Relaxed crystal structures

HfZr3O8 (P1), relaxed in r2SCAN+rVV10:
{"group": "P1", "cell": {"a": 5.051, "b": 5.074, "c": 5.262, "alpha": 89.91, "beta": 89.99, "gamma": 89.86}, "sites": [["Hf", "1a", 0, 0, 0], ["Zr", "1a", 0.0016, 0.4996, 0.563], ["Zr", "1a", 0.535, 0.9991, 0.5009], ["Zr", "1a", 0.535, 0.4999, 0.0626], ["O", "1a", 0.1981, 0.8616, 0.6675], ["O", "1a", 0.1985, 0.3581, 0.9012], ["O", "1a", 0.3363, 0.8629, 0.1658], ["O", "1a", 0.3418, 0.3641, 0.402], ["O", "1a", 0.7311, 0.751, 0.8006], ["O", "1a", 0.7319, 0.2496, 0.7647], ["O", "1a", 0.8081, 0.7521, 0.2985], ["O", "1a", 0.809, 0.2504, 0.2632]]}

CaHf(AsO4)2 (C2/m), relaxed in r2SCAN+rVV10:
{"group": "C2/m", "cell": {"a": 8.239, "b": 5.592, "c": 7.139, "beta": 89.26}, "sites": [["Ca", "2a", 0, 0, 0], ["Hf", "2c", 0, 0, 0.5], ["As", "4i", 0.3641, 0, 0.261], ["O", "4i", 0.2432, 0, 0.4527], ["O", "4i", 0.2779, 0, 0.0548], ["O", "8j", 0.0188, 0.249, 0.7183]]}
